Relaxed structures: P-3m1 AgScSe2(10-10) on Fd-3m Ge(100)

3 cells of AgScSe2(10-10) on 5 of Ge(100), with [1-210] along [011]; the film is strained by +3.0% and +1.2% in the plane and −1.6% along its normal. The learned potential PET-MAD placed the film on the substrate, for up to three pairs of terminations. DFT then relaxed up to 6 Å on each side of the interface, with the rest of the substrate held and the rest of the film rigid, and the same atoms of each slab alone.

The interface (21 Ag, 80 Ge, 10 H, 21 Sc and 42 Se atoms), relaxed in r2SCAN+rVV10:
174
Lattice="4.0008 0 0 0 20.004 0 0 0 60.48" pbc="T T F"
H 1.194 2.016 7.356
H 2.812 2.007 7.361
H 1.194 6.016 7.356
H 2.812 6.008 7.361
H 1.194 10.017 7.356
H 2.812 10.009 7.361
H 1.194 14.018 7.356
H 2.812 14.01 7.361
H 1.194 18.019 7.356
H 2.812 18.011 7.361
Ge 0.005 2.009 8.3
Ge 0.005 6.01 8.3
Ge 0.005 10.011 8.3
Ge 0.005 14.011 8.3
Ge 0.005 18.012 8.3
Ge 0.003 0.008 9.678
Ge 0.003 4.009 9.678
Ge 0.003 8.01 9.678
Ge 0.003 12.011 9.678
Ge 0.003 16.012 9.678
Ge 2.004 0.005 11.087
Ge 2.004 4.005 11.087
Ge 2.004 8.006 11.087
Ge 2.004 12.007 11.087
Ge 2.004 16.008 11.087
Ge 2.001 2.005 12.508
Ge 2.001 6.005 12.508
Ge 2.001 10.006 12.508
Ge 2.001 14.007 12.508
Ge 2.001 18.008 12.508
Ge 0 2 13.925
Ge 0 6.001 13.925
Ge 0 10.002 13.925
Ge 0 14.003 13.925
Ge 0 18.004 13.925
Ge 0 0 15.339
Ge 0 4.001 15.339
Ge 0 8.002 15.339
Ge 0 12.002 15.339
Ge 0 16.003 15.339
Ge 2 0 16.754
Ge 2 4.001 16.754
Ge 2 8.002 16.754
Ge 2 12.002 16.754
Ge 2 16.003 16.754
Ge 2 2 18.168
Ge 2 6.001 18.168
Ge 2 10.002 18.168
Ge 2 14.003 18.168
Ge 2 18.004 18.168
Ge 0 2 19.583
Ge 0 6.001 19.583
Ge 0 10.002 19.583
Ge 0 14.003 19.583
Ge 0 18.004 19.583
Ge 0 0 20.997
Ge 0 4.001 20.997
Ge 0 8.002 20.997
Ge 0 12.002 20.997
Ge 0 16.003 20.997
Ge 2 0 22.412
Ge 2 4.001 22.412
Ge 2 8.002 22.412
Ge 2 12.002 22.412
Ge 2 16.003 22.412
Ge 2 2 23.826
Ge 2 6.001 23.826
Ge 2 10.002 23.826
Ge 2 14.003 23.826
Ge 2 18.004 23.826
Ge 3.975 5.95 25.24
Ge 3.984 9.982 25.218
Ge 3.984 14.046 25.244
Ge 0.021 1.973 25.268
Ge 0.023 17.996 25.264
Ge 3.906 7.978 26.608
Ge 3.998 11.99 26.587
Ge 3.849 3.972 26.696
Ge 3.862 16.014 26.718
Ge 0.421 19.982 26.695
Ge 1.879 7.83 28.034
Ge 1.989 12.121 27.999
Ge 1.812 3.975 28.135
Ge 1.826 15.996 28.159
Ge 2.516 19.942 28.167
Ge 1.959 9.983 29.173
Ge 1.809 1.913 29.547
Ge 1.756 5.961 29.621
Ge 1.838 13.95 29.575
Ge 1.793 18.022 29.647
Ag 3.766 6.897 30.921
Ag 3.876 13.908 31.103
Ag 0.354 0.683 31.282
Se 3.145 3.115 31.347
Se 3.181 9.666 31.269
Se 3.23 16.664 31.271
Sc 1.208 11.244 32.442
Sc 1.206 4.572 32.472
Sc 1.226 17.953 32.481
Se 3.195 6.135 33.432
Se 3.2 12.772 33.393
Se 3.218 19.573 33.378
Se 1.196 9.725 34.527
Se 1.2 3.067 34.593
Se 1.218 16.388 34.572
Ag 3.194 1.284 35.52
Ag 3.205 14.62 35.535
Ag 3.191 7.932 35.575
Sc 3.215 4.588 35.657
Sc 3.221 11.263 35.664
Sc 3.232 17.945 35.653
Se 1.218 6.142 36.712
Se 1.218 12.81 36.712
Se 1.218 19.478 36.712
Se 3.221 3.086 37.843
Se 3.221 9.754 37.843
Se 3.221 16.422 37.843
Ag 1.22 1.28 38.931
Sc 1.219 4.615 38.933
Ag 1.22 7.949 38.931
Sc 1.219 11.283 38.933
Ag 1.22 14.617 38.931
Sc 1.219 17.951 38.933
Se 3.219 6.142 40.023
Se 3.219 12.81 40.023
Se 3.219 19.478 40.023
Se 1.22 3.086 41.154
Se 1.22 9.754 41.154
Se 1.22 16.422 41.154
Ag 3.221 1.28 42.242
Sc 3.22 4.615 42.244
Ag 3.221 7.949 42.242
Sc 3.22 11.283 42.244
Ag 3.221 14.617 42.242
Sc 3.22 17.951 42.244
Se 1.218 6.142 43.334
Se 1.218 12.81 43.334
Se 1.218 19.478 43.334
Se 3.221 3.086 44.465
Se 3.221 9.754 44.465
Se 3.221 16.422 44.465
Ag 1.22 1.28 45.553
Sc 1.219 4.615 45.555
Ag 1.22 7.949 45.553
Sc 1.219 11.283 45.555
Ag 1.22 14.617 45.553
Sc 1.219 17.951 45.555
Se 3.219 6.142 46.645
Se 3.219 12.81 46.645
Se 3.219 19.478 46.645
Se 1.22 3.086 47.776
Se 1.22 9.754 47.776
Se 1.22 16.422 47.776
Ag 3.22 1.386 48.885
Sc 3.22 4.619 48.864
Ag 3.22 8.055 48.885
Sc 3.22 11.287 48.864
Ag 3.22 14.722 48.885
Sc 3.22 17.955 48.864
Se 1.22 6.231 49.802
Se 1.22 12.899 49.802
Se 1.22 19.567 49.802
Se 3.22 3.232 51.222
Se 3.22 9.9 51.222
Se 3.22 16.568 51.222
Ag 1.224 1.36 51.969
Ag 1.224 8.028 51.969
Ag 1.224 14.696 51.969
Sc 1.222 5.026 52.108
Sc 1.222 11.694 52.108
Sc 1.222 18.362 52.108
Se 3.223 6.358 53.207
Se 3.223 13.026 53.207
Se 3.223 19.694 53.207

The strained slab of P-3m1 AgScSe2(10-10) alone (21 Ag, 21 Sc and 42 Se atoms), relaxed in r2SCAN+rVV10:
84
Lattice="4.0008 0 0 0 20.004 0 0 0 35.84" pbc="T T F"
Se 3.153 3.572 6.742
Se 3.158 10.236 6.744
Se 3.16 16.906 6.742
Sc 1.153 4.437 8.209
Sc 1.157 11.103 8.209
Sc 1.159 17.771 8.208
Ag 3.151 1.826 8.555
Ag 3.158 8.501 8.57
Ag 3.165 15.164 8.559
Se 3.154 6.046 9.276
Se 3.157 12.713 9.275
Se 3.159 19.381 9.275
Se 1.154 3.005 10.437
Se 1.156 9.673 10.438
Se 1.156 16.341 10.437
Ag 3.15 1.179 11.498
Sc 3.155 4.578 11.518
Ag 3.155 7.845 11.506
Sc 3.156 11.247 11.519
Ag 3.146 14.515 11.502
Sc 3.156 17.915 11.519
Se 1.155 6.07 12.604
Se 1.155 12.739 12.604
Se 1.155 19.407 12.604
Se 3.157 3.015 13.734
Se 3.157 9.683 13.734
Se 3.157 16.351 13.734
Ag 1.157 1.209 14.822
Sc 1.156 4.543 14.824
Ag 1.157 7.877 14.822
Sc 1.156 11.211 14.824
Ag 1.157 14.545 14.822
Sc 1.156 17.879 14.824
Se 3.155 6.07 15.915
Se 3.155 12.739 15.915
Se 3.155 19.407 15.915
Se 1.157 3.015 17.045
Se 1.157 9.683 17.045
Se 1.157 16.351 17.045
Ag 3.158 1.209 18.133
Sc 3.156 4.543 18.135
Ag 3.158 7.877 18.133
Sc 3.156 11.211 18.135
Ag 3.158 14.545 18.133
Sc 3.156 17.879 18.135
Se 1.155 6.07 19.226
Se 1.155 12.739 19.226
Se 1.155 19.407 19.226
Se 3.157 3.015 20.356
Se 3.157 9.683 20.356
Se 3.157 16.351 20.356
Ag 1.157 1.209 21.444
Sc 1.156 4.543 21.446
Ag 1.157 7.877 21.444
Sc 1.156 11.211 21.446
Ag 1.157 14.545 21.444
Sc 1.156 17.879 21.446
Se 3.155 6.07 22.537
Se 3.155 12.739 22.537
Se 3.155 19.407 22.537
Se 1.157 3.015 23.667
Se 1.157 9.683 23.667
Se 1.157 16.351 23.667
Ag 3.156 1.315 24.777
Sc 3.157 4.548 24.755
Ag 3.156 7.983 24.777
Sc 3.157 11.216 24.755
Ag 3.156 14.651 24.777
Sc 3.157 17.884 24.755
Se 1.157 6.159 25.694
Se 1.157 12.827 25.694
Se 1.157 19.495 25.694
Se 3.157 3.16 27.114
Se 3.157 9.829 27.114
Se 3.157 16.497 27.114
Ag 1.161 1.288 27.861
Ag 1.161 7.956 27.861
Ag 1.161 14.624 27.861
Sc 1.158 4.954 28
Sc 1.158 11.622 28
Sc 1.158 18.291 28
Se 3.159 6.286 29.098
Se 3.159 12.954 29.098
Se 3.159 19.622 29.098
